Relaxed point defects in GaAs3In2Mg3Se3 (Pmm2)

Each is one defect in a periodic cell, named by the atoms that it adds and removes. Nearby atoms may have rearranged, and its site needn't be the most stable one. Unless it was free, the lattice is the bulk crystal's, which may come from another functional.

Mg in place of one In atom (As24Ga8In15Mg25Se24, charge -1), relaxed in r2SCAN:
96
Lattice="-8.4168 0 -11.8983 -8.4168 0 11.8983 -8.4168 12.6952 0" pbc="T T T"
Ga -8.378 0.005 -11.771
Se -10.516 4.295 -10.076
Se -14.73 8.446 -10.069
In -14.73 10.807 -8.694
In -10.463 1.997 -8.612
Mg -14.729 6.375 -8.539
Mg -10.513 6.364 -8.538
As -12.62 2.107 -7.126
As -8.332 2.114 -7.146
Se -12.623 6.367 -7.073
As -16.82 10.643 -7.117
As -12.64 10.643 -7.118
Ga -8.413 0.065 -5.861
Ga -4.21 0.065 -5.862
Ga -12.623 0.027 -5.832
Mg -12.62 4.231 -5.626
Mg -8.424 4.196 -5.64
Mg -16.83 8.509 -5.634
Mg -12.629 8.509 -5.634
As -10.514 0.021 -4.463
As -6.311 0.022 -4.463
Se -14.729 4.299 -4.133
Se -10.523 4.301 -4.122
Se -6.312 4.3 -4.13
Se -18.934 8.438 -4.135
Se -14.729 8.44 -4.127
Se -10.524 8.438 -4.135
In -14.729 1.997 -2.705
In -10.527 1.99 -2.714
In -6.312 1.993 -2.719
In -18.937 10.746 -2.717
In -10.521 10.747 -2.717
In -14.729 10.755 -2.712
Mg -18.942 6.371 -2.59
Mg -14.729 6.368 -2.589
Mg -10.517 6.371 -2.591
Mg -6.312 6.363 -2.59
As -16.836 2.101 -1.165
As -12.623 2.1 -1.164
As -8.417 2.11 -1.171
As -4.209 2.109 -1.17
As -21.036 10.618 -1.176
As -16.835 10.632 -1.164
As -12.624 10.632 -1.164
As -8.423 10.62 -1.175
Se -16.838 6.375 -1.13
Se -12.621 6.375 -1.13
Se -8.415 6.368 -1.119
Ga -12.663 0.003 0.127
Ga -8.432 0.027 0.123
Ga -4.193 0.026 0.124
Mg -16.818 4.243 0.331
Mg -12.64 4.243 0.33
Mg -8.422 4.235 0.333
Mg -4.202 4.234 0.333
Mg -21.048 8.5 0.333
Mg -16.834 8.5 0.328
Mg -12.625 8.499 0.328
Mg -8.411 8.5 0.331
As -10.537 0.036 1.497
As -6.312 0.026 1.485
As -2.088 0.036 1.497
As -14.729 0.089 1.502
Se -14.729 4.33 1.803
Se -10.525 4.295 1.822
Se -6.312 4.298 1.823
Se -18.938 8.441 1.825
Se -10.52 8.441 1.824
Se -14.73 8.453 1.826
Mg -14.729 2.106 3.148
In -6.313 1.99 3.243
In -18.951 10.757 3.239
In -14.73 10.755 3.24
In -10.508 10.757 3.239
In -10.579 1.997 3.286
Mg -14.729 6.36 3.35
Mg -10.529 6.364 3.36
As -12.71 2.115 4.753
As -8.423 2.107 4.773
Se -16.831 6.363 4.833
Se -12.628 6.363 4.832
Se -8.418 6.367 4.825
As -16.837 10.633 4.78
As -12.623 10.633 4.779
Ga -8.418 0.027 6.067
Mg -12.617 4.197 6.259
Mg -8.421 4.231 6.273
Mg -16.833 8.497 6.269
Mg -12.625 8.498 6.269
As -10.527 0.021 7.435
As -6.312 0.022 7.445
Se -10.518 4.301 7.776
Se -14.729 8.436 7.767
In -10.516 1.991 9.184
In -14.729 10.741 9.19
Se -12.627 6.367 10.78

Mg in place of one Ga atom (As24Ga7In16Mg25Se24, charge -1), relaxed in r2SCAN:
96
Lattice="-8.4168 0 -11.8983 -8.4168 0 11.8983 -8.4168 12.6952 0" pbc="T T T"
Mg -8.417 0.001 -11.79
Se -10.519 4.273 -10.067
Se -14.733 8.422 -10.067
In -10.556 1.948 -8.645
In -14.697 10.746 -8.646
Mg -14.731 6.348 -8.542
Mg -10.521 6.347 -8.542
As -12.644 2.093 -7.081
As -8.418 2.085 -7.127
Se -12.626 6.347 -7.083
As -16.835 10.61 -7.127
As -12.61 10.601 -7.081
Ga -12.652 0 -5.809
Ga -8.417 0 -5.842
Ga -4.185 0 -5.808
Mg -12.62 4.232 -5.618
Mg -8.417 4.208 -5.627
Mg -16.835 8.487 -5.626
Mg -12.632 8.463 -5.617
As -10.523 0 -4.461
As -6.312 0 -4.46
Se -14.715 4.311 -4.143
Se -10.517 4.271 -4.123
Se -6.318 4.271 -4.123
Se -18.934 8.424 -4.123
Se -14.735 8.424 -4.123
Se -10.537 8.385 -4.142
In -14.756 2.006 -2.703
In -10.534 1.965 -2.704
In -6.302 1.965 -2.704
In -18.952 10.73 -2.704
In -14.72 10.73 -2.704
In -10.498 10.689 -2.702
Mg -10.518 6.34 -2.578
Mg -6.318 6.34 -2.578
Mg -18.935 6.355 -2.578
Mg -14.734 6.355 -2.578
As -12.63 2.082 -1.163
As -8.418 2.076 -1.173
As -4.206 2.082 -1.162
As -16.835 2.197 -1.201
As -8.42 10.499 -1.201
As -21.048 10.612 -1.163
As -16.836 10.62 -1.173
As -12.624 10.612 -1.162
Se -12.626 6.347 -1.114
Se -8.418 6.29 -1.112
Se -16.835 6.405 -1.112
Ga -12.603 -0.001 0.147
Ga -8.418 0 0.123
Ga -4.232 0 0.148
Mg -12.633 4.209 0.33
Mg -8.417 4.182 0.341
Mg -4.201 4.209 0.331
Mg -16.834 4.257 0.311
Mg -8.418 8.439 0.311
Mg -21.051 8.486 0.33
Mg -16.835 8.513 0.341
Mg -12.619 8.486 0.331
As -14.642 0 1.524
As -10.5 0 1.497
As -6.335 0 1.497
As -2.192 -0.001 1.525
Se -14.733 4.273 1.832
Se -10.525 4.267 1.829
Se -6.31 4.267 1.829
Se -18.942 8.428 1.829
Se -14.728 8.428 1.83
Se -10.52 8.422 1.832
In -14.698 1.948 3.253
In -10.521 1.966 3.254
In -6.316 1.966 3.255
In -18.938 10.729 3.255
In -14.732 10.729 3.255
In -10.555 10.746 3.253
Mg -14.731 6.347 3.357
Mg -10.521 6.348 3.357
As -12.611 2.094 4.817
As -8.419 2.092 4.799
Se -16.835 6.343 4.824
Se -12.626 6.348 4.816
Se -8.418 6.352 4.823
As -16.835 10.603 4.799
As -12.643 10.601 4.817
Ga -8.419 0 6.083
Mg -12.631 4.232 6.281
Mg -8.417 4.228 6.286
Mg -16.835 8.467 6.286
Mg -12.621 8.463 6.281
As -10.51 0 7.472
As -6.326 0 7.471
Se -10.537 4.31 7.756
Se -14.716 8.384 7.756
In -10.496 2.006 9.197
In -14.757 10.689 9.196
Se -12.626 6.347 10.784
